Relaxed structures: amorphous Ge29Ga14Se57

A learned potential made each cell by melting and quenching, and DFT then relaxed it at 0 K.

A cell of the glass, with its volume free (14 Ga, 29 Ge and 57 Se atoms), relaxed in r2SCAN+rVV10:
100
Lattice="13.8348 0 0 0 13.8348 0 0 0 13.8348" pbc="T T T"
Se 8.861 13.627 0.196
Ge 8.547 5.361 0.395
Ge 9.968 11.574 0.422
Se 1.637 9.241 0.487
Ga 2.908 11.301 0.842
Ga 13.423 12.763 0.752
Se 12.508 1.168 0.938
Se 5.388 1.565 0.941
Se 11.785 4.589 0.96
Ge 6.431 10.441 0.968
Se 8.862 3.124 1.141
Se 12.114 8.128 1.124
Se 5.244 8.315 1.509
Ge 2.869 0.84 2.107
Se 8.984 6.975 2.1
Se 1.267 6.065 2.175
Ga 6.832 2.847 2.371
Ge 0.483 2.047 2.54
Ge 0.292 8.559 2.617
Ge 10.821 11.715 2.738
Se 13.176 11.555 2.816
Ge 13.257 4.523 2.86
Ga 6.811 7.034 2.919
Se 6.813 11.727 2.898
Se 5.64 4.918 3.067
Se 2.886 12.176 3.119
Se 9.948 13.714 3.606
Ge 9.999 4.654 3.76
Ge 4.607 9.089 3.864
Se 9.809 10.028 4.14
Ge 2.773 5.403 4.254
Se 12 6.288 4.337
Se 3.68 2.107 4.379
Se 0.073 0.694 4.51
Ge 4.886 11.531 4.452
Se 7.342 2.139 4.708
Se 2.694 7.884 4.838
Se 6.529 8.133 5.035
Ge 5.449 0.416 5.068
Se 11.259 2.855 5.101
Ge 8.794 12.247 5.244
Ga 6.493 4.406 5.341
Ga 1.619 2.049 5.665
Se 8.571 5.621 5.787
Se 13.691 9.791 5.942
Ga 11.35 10.175 6.016
Se 1.002 4.453 6.072
Ge 12.388 4.638 6.053
Se 10.932 12.497 6.716
Se 4.648 4.799 6.786
Ge 4.544 7.267 6.771
Ge 0.169 12.022 7.12
Se 2.798 11.486 7.285
Se 5.587 0.328 7.597
Se 10.544 8.819 7.822
Se 2.533 1.615 7.904
Ga 9.421 4.794 7.906
Se 7.342 10.303 7.944
Se 12.671 1.686 7.978
Se 9.194 2.386 8.225
Se 11.721 5.423 8.191
Ge 7.662 12.784 8.287
Ge 13.072 8.716 8.399
Se 2.25 7.655 8.453
Ge 5.736 8.585 8.813
Ge 3.457 9.716 8.915
Ge 10.569 11.26 8.881
Ge 3.562 13.292 8.881
Se 7.405 5.511 9.205
Ge 0.687 2.154 9.35
Ge 6.812 2.966 9.331
Se 13.065 11.122 9.354
Ge 11.072 1.968 9.724
Se 0.99 4.489 9.743
Ge 8.28 10.228 10.395
Se 10.648 13.65 10.541
Se 6.913 12.413 10.689
Ga 1.756 7.983 10.871
Se 2.47 10.292 10.985
Se 0.754 0.637 11.104
Se 4.246 2.905 11.052
Se 13.198 7.935 11.309
Se 6.324 8.591 11.286
Ga 7.525 6.48 11.404
Se 7.852 2.452 11.603
Se 11.563 3.334 11.577
Ge 2.438 4.37 11.611
Ga 8.543 0.084 11.69
Se 3.159 6.525 12.182
Se 9.694 6.238 12.368
Ga 13.406 2.129 12.607
Ga 5.813 2.992 12.851
Se 12.048 11.544 12.867
Se 6.257 5.417 13.343
Ga 13.225 9.382 13.259
Se 4.894 11.378 13.342
Se 1.314 3.539 13.54
Se 8.469 9.801 13.642
Se 1.747 13.123 13.693
Ge 13.511 6.09 13.81

A cell of the glass, with its volume free (14 Ga, 29 Ge and 57 Se atoms), relaxed in r2SCAN+rVV10:
100
Lattice="13.8162 0 0 0 13.8162 0 0 0 13.8162" pbc="T T T"
Ge 4.408 3.906 0.003
Se 9.963 0.423 0.142
Ge 5.665 10.355 0.214
Ga 8.215 2.082 0.29
Se 9.596 8.815 0.286
Se 8.595 4.421 0.541
Se 3.441 10.975 0.485
Se 7.411 11.863 0.807
Ge 0.036 6.836 1.157
Se 6.322 1.321 1.508
Se 2.981 1.586 1.72
Se 12.107 4.983 1.666
Se 6.001 8.62 1.765
Se 13.07 1.515 1.954
Ge 8.312 9.813 2.24
Se 0.882 12.077 2.267
Se 5.173 5.145 2.489
Se 11.033 11.845 2.49
Ge 7.568 4.711 2.641
Se 12.215 8.454 2.632
Ge 10.637 0.46 2.737
Ge 1.206 0.476 2.882
Ga 13.36 3.562 3.204
Ga 10.954 6.476 3.228
Ga 3.738 3.275 3.259
Se 8.543 6.808 3.36
Se 4.309 12.647 3.396
Se 2.163 8.809 3.498
Se 1.699 4.687 3.571
Ga 6.842 1.52 3.808
Se 8.439 3.244 4.285
Ge 2.013 11.374 4.373
Ga 13.76 8.586 4.483
Se 7.694 13.115 4.523
Ge 11.303 11.304 4.801
Se 1.313 0.719 5.248
Se 4.919 2.368 5.17
Ga 5.629 11.774 5.165
Ga 3.683 0.268 5.256
Se 12.43 3.285 5.39
Ge 11.656 5.52 5.379
Se 5.695 9.378 5.419
Se 9.746 9.614 5.373
Ga 3.392 8.505 5.563
Se 13.383 10.623 5.736
Se 3.75 6.087 5.997
Se 11.103 13.37 6.004
Ge 1.452 4.807 6.108
Ge 7.425 5.761 6.167
Se 13.595 6.833 6.216
Ge 8.786 13.267 6.709
Se 9.883 5.432 7.037
Se 4.689 12.89 7.084
Se 7.89 8.011 7.505
Se 2.487 9.48 7.477
Se 8.31 1.689 7.633
Ge 10.268 8.746 7.696
Ge 7.767 11.253 7.929
Ge 4.847 9.998 8.009
Ge 12.261 0.909 8.415
Ge 10.802 3.587 8.448
Se 6.361 4.626 8.371
Ga 4.207 5.944 8.387
Se 0.209 12.831 8.742
Se 9.79 10.613 9.145
Se 12.352 5.486 9.21
Se 3.618 1.536 9.37
Ga 7.132 6.694 9.388
Se 0.009 2.493 9.593
Se 5.01 7.851 9.582
Se 13.604 8.98 9.567
Se 2.316 5.122 9.65
Ge 8.432 0.851 9.855
Ge 11.333 7.689 9.884
Ga 1.428 0.599 10.048
Se 7.185 12.623 9.985
Ga 4.811 13.327 9.955
Se 3.395 11.452 10.262
Se 10.65 0.126 10.43
Ge 12.625 11.258 10.41
Ge 9.405 4.091 10.572
Se 8.794 6.376 11.094
Ge 13.391 4.498 11.264
Se 7.63 2.493 11.439
Ge 2.913 5.974 11.815
Ge 0.344 8.772 11.894
Ge 3.64 1.993 11.966
Se 6.636 9.513 11.985
Se 5.217 5.648 12.229
Se 11.118 3.712 12.29
Se 2.6 8.269 12.345
Se 5.247 0.136 12.387
Ge 11.804 1.276 12.403
Ga 3.3 12.418 12.444
Se 1.63 0.421 12.459
Se 0.022 10.975 12.629
Ge 8.805 10.783 12.705
Se 12.64 7.164 12.763
Se 1.978 4.634 13.554
Ge 7.422 7.513 13.575

A cell of the glass, with its volume free (14 Ga, 29 Ge and 57 Se atoms), relaxed in r2SCAN+rVV10:
100
Lattice="13.958 0 0 0 13.958 0 0 0 13.958" pbc="T T T"
Ge 8.817 5.663 0.225
Ge 1.113 5.311 0.288
Se 12.094 8.826 0.531
Se 10.158 12.472 0.53
Se 5.157 8.91 0.691
Se 2.877 12.692 0.769
Se 6.171 12.772 0.83
Se 8.69 1.916 0.955
Ga 6.373 1.28 1.101
Se 10.917 4.96 1.176
Ga 7.502 8.394 1.196
Ga 3.78 3.078 1.288
Se 3.505 5.515 1.252
Se 1.301 2.957 1.438
Ga 10.749 10.447 1.631
Se 7.108 6.01 1.913
Ga 8.249 12.232 1.897
Ge 11.913 7.005 1.985
Se 0.228 6.394 2.47
Se 1.775 9.913 2.676
Se 8.582 9.897 2.735
Ge 1.513 12.472 2.821
Se 5.162 2.154 2.94
Ga 4.127 9.184 2.893
Ge 9.215 1.379 3.189
Se 11.648 1.072 3.385
Se 12.179 11.232 3.493
Ge 13.866 4.166 3.974
Se 5.488 10.898 3.997
Se 8.193 13.385 4.023
Se 10.86 7.294 4.07
Se 1.402 1.606 4.502
Ge 3.532 12.294 4.538
Se 8.943 3.226 4.644
Se 3.663 7.5 4.592
Ge 11.388 3.247 4.691
Ga 11.736 9.352 4.939
Ga 1.902 9.114 4.963
Ge 11.116 12.999 5.103
Se 4.818 13.924 5.756
Se 4.718 3.566 5.911
Se 7.637 7.486 5.874
Ge 3.223 1.706 6.044
Se 0.765 4.934 6.115
Se 13.81 8.974 6.261
Ge 5.025 9.469 6.261
Se 2.808 10.87 6.426
Se 13.489 12.823 6.374
Ga 0.104 1.177 6.544
Se 10.433 10.282 6.699
Se 12.038 2.526 7.039
Ga 13.503 6.715 6.986
Ga 9.403 8.275 7.253
Se 7.981 1.368 7.411
Se 11.12 6.373 7.74
Se 1.913 1.752 8.004
Ge 6.692 6.919 8.016
Se 6.54 11.067 8.035
Ge 5.066 3.933 8.204
Ga 10.226 1.383 8.26
Se 7.326 4.626 8.293
Ge 4.253 7.674 8.447
Se 10.431 12.969 8.682
Ge 12.856 12.188 8.776
Ge 4.8 12.74 8.761
Se 3.481 5.406 9.11
Ge 6.816 0.332 9.194
Se 0.415 6.714 9.395
Se 8.365 8.011 9.47
Se 4.965 2.121 9.752
Ge 12.039 7.008 9.907
Se 1.813 10.638 9.92
Se 13.524 0.433 9.973
Ga 6.719 9.814 10.065
Se 10.231 2.586 10.365
Se 12.031 9.308 10.449
Ge 2.117 0.264 10.561
Ge 12.568 3.482 10.642
Ge 9.194 4.946 10.563
Ge 0.45 8.918 10.695
Se 4.916 8.357 10.771
Se 4.557 12.474 11.249
Ge 9.921 12.523 11.21
Se 8.031 0.333 11.39
Se 1.902 2.843 11.41
Ge 4.359 3.728 11.693
Se 11.532 5.65 11.775
Ge 12.031 0.024 11.927
Ge 3.223 10.041 11.965
Se 7.877 10.577 11.989
Ga 6.619 12.538 12.404
Se 7.979 4.127 12.6
Se 1.335 8.237 12.698
Se 12.477 2.315 12.978
Ge 1.44 13.354 12.967
Se 8.737 7.797 13.203
Se 13.268 12.347 13.202
Ge 0.871 1.785 13.353
Se 4.64 1.812 13.355
Ge 5.436 6.428 13.822

A cell of the glass, with its volume free (14 Ga, 29 Ge and 57 Se atoms), relaxed in r2SCAN+rVV10:
100
Lattice="13.9733 0 0 0 13.9733 0 0 0 13.9733" pbc="T T T"
Ge 11.33 10.025 0
Se 3.836 4.915 0.117
Ge 6.534 4.85 0.151
Ga 7.065 10.692 0.382
Ge 4.107 2.388 0.464
Ge 3.423 10.463 0.571
Ge 1.138 8.023 1.081
Se 8.989 9.351 1.117
Se 12.61 3.242 1.483
Ge 13.832 5.459 1.486
Se 9.643 1.349 1.671
Se 11.598 6.807 1.739
Se 6.342 2.815 1.76
Se 1.354 10.513 1.812
Ge 10.444 4.524 1.911
Se 5.288 10.227 1.972
Se 7.168 6.298 2.053
Se 2.169 2.533 2.2
Se 11.778 11.623 2.494
Ge 3.174 5.008 2.654
Ge 10.353 13.514 2.927
Se 2.615 7.659 3.067
Ge 9.748 10.465 3.08
Ge 5.776 4.732 3.231
Ge 5.197 13.579 3.178
Se 2.69 13.123 3.331
Se 8.387 12.334 3.564
Ge 10.406 2.59 3.77
Ge 2.685 1.351 4.19
Se 13.632 9.383 4.515
Se 13.562 5.246 4.595
Se 11.592 0.527 4.702
Se 4.948 1.508 4.841
Ga 0.894 7.211 4.777
Se 9.83 8.838 4.759
Ge 4.846 11.955 5.172
Se 8.527 2.148 5.339
Ge 7.336 4.3 5.295
Se 3.274 10.062 5.374
Se 9.35 5.641 5.536
Ge 1.046 11.442 5.482
Se 3.3 4.65 5.642
Se 0.919 1.57 5.738
Ge 11.71 9.602 6
Ga 1.052 3.95 6.067
Se 5.828 7.399 6.2
Ge 10.527 3.635 6.507
Ge 9.99 13.359 6.456
Se 6.915 11.08 6.561
Se 11.852 11.755 6.92
Se 1.915 7.558 6.978
Se 3.873 13.028 7.16
Ga 4.751 5.575 7.318
Se 6.562 4.018 7.608
Se 11.974 8.049 7.715
Ga 3.268 10.671 7.751
Ga 6.389 9.016 7.863
Se 7.119 0.86 8.145
Ge 8.241 6.124 8.117
Ga 0.2 8.778 8.223
Se 0.92 11.08 8.207
Ga 6.096 12.617 8.195
Se 10.971 0.879 8.264
Se 0.226 4.155 8.375
Se 3.59 2.068 8.582
Se 8.614 8.935 8.834
Se 10.337 4.735 8.901
Ga 1.574 6.049 8.88
Se 4.529 9.43 9.302
Ge 1.062 1.796 9.428
Ge 9.073 0.454 9.582
Se 3.853 5.807 9.694
Ga 5.431 1.09 9.941
Se 8.947 12.065 9.861
Se 0.532 7.657 10.365
Se 5.155 12.7 10.444
Ge 3.647 3.518 10.491
Ga 9.048 4.138 10.816
Se 7.355 5.921 10.842
Ge 12.422 11.701 10.771
Ga 8.406 8.112 11.082
Ge 2.095 9.56 11.262
Se 13.681 13.789 11.278
Se 8.911 1.807 11.511
Se 5.674 2.857 11.509
Se 1.69 2.885 11.607
Ga 7.251 11.963 11.562
Se 10.719 8.435 11.877
Se 6.701 9.61 12.145
Se 13.877 10.151 12.389
Se 13.546 5.563 12.783
Ge 12.294 3.34 12.925
Se 10.979 12.235 12.858
Se 10.001 4.618 13.103
Se 3.013 12.358 13.193
Ga 11.428 6.585 13.256
Se 3.119 8.357 13.368
Ge 12.857 13.829 13.606
Se 7.33 12.941 13.71
Ge 0.678 11.975 13.826

A cell of the glass, with its volume free (14 Ga, 29 Ge and 57 Se atoms), relaxed in r2SCAN+rVV10:
100
Lattice="14.0073 0 0 0 14.0073 0 0 0 14.0073" pbc="T T T"
Se 9.907 4.642 0.264
Se 10.102 8.54 0.561
Se 0.051 7.376 0.819
Se 2.609 11.143 0.837
Se 4.417 0.437 1.036
Se 11.147 12.185 1.19
Se 7.869 1.209 1.284
Se 6.586 6.784 1.291
Ga 13.163 1.823 1.391
Se 0.478 13.871 1.648
Ge 2.234 3.454 1.697
Ge 7.223 11.854 1.718
Ge 9.171 3.034 1.819
Ge 9.471 10.527 1.764
Ge 2.448 1.056 2.145
Se 13.946 3.976 2.205
Ge 10.655 7.407 2.913
Ge 3.488 10.373 2.853
Se 11.193 1.826 2.955
Ge 8.288 6.358 3.029
Se 3.076 7.975 3.011
Ge 5.569 7.818 3.127
Ge 10.614 13.487 3.085
Se 3.819 4.362 3.228
Se 13.818 9.635 3.195
Ge 5.287 13.611 3.177
Se 5.895 10.294 3.295
Ge 7.308 1.155 3.706
Se 8.142 4.026 3.689
Se 9.881 9.612 4.025
Se 8.52 12.91 4.02
Se 3.128 0.599 4.461
Ga 12.127 10.359 4.631
Se 12.365 12.857 4.666
Se 2.696 11.354 4.846
Se 6.805 6.975 4.907
Ge 3.534 2.886 5.05
Ge 1.269 8.752 4.963
Se 0.026 6.372 5.087
Se 10.333 6.12 5.71
Se 5.501 2.741 6.281
Ge 4.083 9.766 6.291
Se 1.55 3.218 6.352
Ge 1.581 5.559 6.748
Se 3.777 6.46 6.717
Se 12.519 9.47 6.845
Ga 11.608 13.548 6.896
Ge 12.338 6.816 6.953
Se 11.29 1.849 7.09
Se 8.647 8.856 7.338
Se 9.596 12.267 7.307
Se 5.614 11.549 7.495
Ga 5.018 4.599 7.664
Ge 0.635 0.722 7.812
Ge 9.537 6.494 8.052
Se 2.277 9.992 8.087
Ga 10.554 10.151 8.094
Se 13.413 12.518 8.17
Se 7.31 5.155 8.329
Se 3.069 0.085 8.559
Ga 6.939 9.859 8.683
Se 7.306 0.91 8.811
Se 0.682 6.04 8.861
Ga 3.693 11.708 9.01
Ga 8.83 13.227 9.413
Ga 11.355 1.953 9.472
Ge 2.581 7.681 9.482
Se 3.748 3.936 9.725
Se 13.876 2.06 9.824
Se 5.483 8.454 9.847
Ge 12.854 8.024 10.018
Se 10.69 4.099 10.193
Ge 6.579 6.368 10.305
Ga 12.354 12.338 10.346
Ga 3.799 1.544 10.373
Se 11.234 10.191 10.426
Se 8.062 11.138 10.479
Se 10.62 0.022 10.822
Ge 6.22 1.287 10.881
Se 0.966 8.874 11.18
Se 3.917 11.686 11.459
Se 8.499 6.826 11.57
Ge 5.021 4.976 11.69
Ge 0.153 0.9 11.918
Ga 9.062 4.493 11.893
Ge 6.266 11.785 11.914
Se 11.874 6.975 12.011
Se 0.058 12.551 11.976
Se 6.886 3.271 12.164
Se 1.151 4.873 12.266
Se 2.479 1.308 12.471
Se 7.019 13.872 12.631
Ga 1.498 7.225 12.906
Se 12.491 2.091 13.105
Se 3.848 7.538 13.148
Ge 3.085 3.71 13.315
Ga 4.028 9.863 13.396
Ge 12.461 8.903 13.486
Se 6.46 10.146 13.595
Ge 13.083 5.174 13.82

A cell of the glass, with its volume free (14 Ga, 29 Ge and 57 Se atoms), relaxed in r2SCAN+rVV10:
100
Lattice="13.92 0 0 0 13.92 0 0 0 13.92" pbc="T T T"
Se 11.755 3.568 0.138
Se 10.737 6.707 0.11
Ga 0.154 4.312 0.205
Se 10.452 10.623 0.411
Se 0.093 8.895 0.811
Se 10.363 0.256 0.871
Ge 0.257 0.666 1.127
Ga 12.726 10.858 1.073
Se 7.612 8.218 1.17
Se 4.9 4.531 1.29
Ga 6.611 2.841 1.417
Ge 9.948 8.55 1.36
Se 7.642 12.296 1.443
Se 2.604 10.924 1.493
Ge 4.054 13.187 1.593
Ge 11.968 1.695 1.661
Se 8.719 3.853 1.871
Ge 6.403 10.162 1.967
Se 0.582 5.213 2.344
Ge 12.064 5.29 2.675
Se 1.875 0.293 2.937
Se 3.934 7.81 2.99
Se 5.664 1.449 3.134
Ge 1.232 11.832 3.265
Se 12.827 11.766 3.294
Ge 4.163 10.279 3.427
Ge 7.248 13.654 3.426
Se 11.876 2.751 3.833
Ge 10.261 8.239 3.837
Ge 9.407 2.826 3.894
Ge 1.584 8.221 4.053
Se 9.352 0.454 4.171
Se 3.812 3.901 4.44
Ge 7.298 10.247 4.357
Se 8.611 6.596 4.503
Se 12.35 7.32 4.775
Se 9.676 10.321 4.829
Ge 4.845 6.804 5.135
Se 2.067 10.651 5.145
Se 6.466 12.346 5.227
Ge 8.352 4.234 5.723
Se 6.188 8.949 6.148
Se 3.636 0.727 6.337
Ga 2.423 4.815 6.256
Se 2.496 7.25 6.282
Ge 4.752 2.93 6.371
Se 0.466 3.429 6.4
Se 0.036 13.631 6.412
Ga 8.058 7.465 6.723
Se 6.925 2.079 6.849
Se 10.659 4.349 7.022
Ga 11.578 6.654 6.999
Se 10.514 12.901 7.127
Ge 1.471 1.455 7.189
Se 13.155 10.217 7.584
Se 10.095 8.413 7.805
Ge 12.093 0.717 7.99
Se 3.935 4.312 8.079
Se 7.952 10.938 8.204
Se 4.134 11.509 8.366
Se 7.378 5.879 8.456
Se 13.534 6.476 8.51
Ge 0.744 12.138 8.477
Ge 8.388 13.332 8.536
Ga 3.861 13.814 8.753
Ge 9.336 4.613 9.022
Ge 11.192 11.321 8.953
Ge 6.508 2.922 9.293
Se 5.086 8.342 9.428
Ga 13.69 8.777 9.439
Se 1.904 1.095 9.491
Se 8.938 2.477 9.828
Se 12.764 13.114 9.928
Se 5.72 0.591 10.143
Se 12.892 2.929 10.157
Ga 10.025 8.071 10.257
Ge 2.973 7.175 10.415
Ge 7.179 10.944 10.433
Ga 12.802 5.223 10.494
Ge 4.509 10.582 10.612
Se 1.686 9.26 10.734
Se 10.382 5.731 10.891
Se 11.976 9.188 11.192
Se 8.801 12.642 11.205
Ga 6.291 7.437 11.33
Se 3.611 3.632 11.619
Se 8.215 8.939 11.623
Se 7.083 5.281 11.962
Ga 4.751 1.616 12.221
Ga 12.746 1.93 12.315
Se 0.296 6.02 12.309
Ge 11.574 13.634 12.666
Se 4.181 7.361 12.766
Ge 6.768 13.126 12.836
Ge 4.945 5.065 12.947
Ga 12.692 7.801 13.144
Se 3.629 13.59 13.112
Se 7.011 1.758 13.158
Se 1.249 2.205 13.467
Se 13.79 12.693 13.602
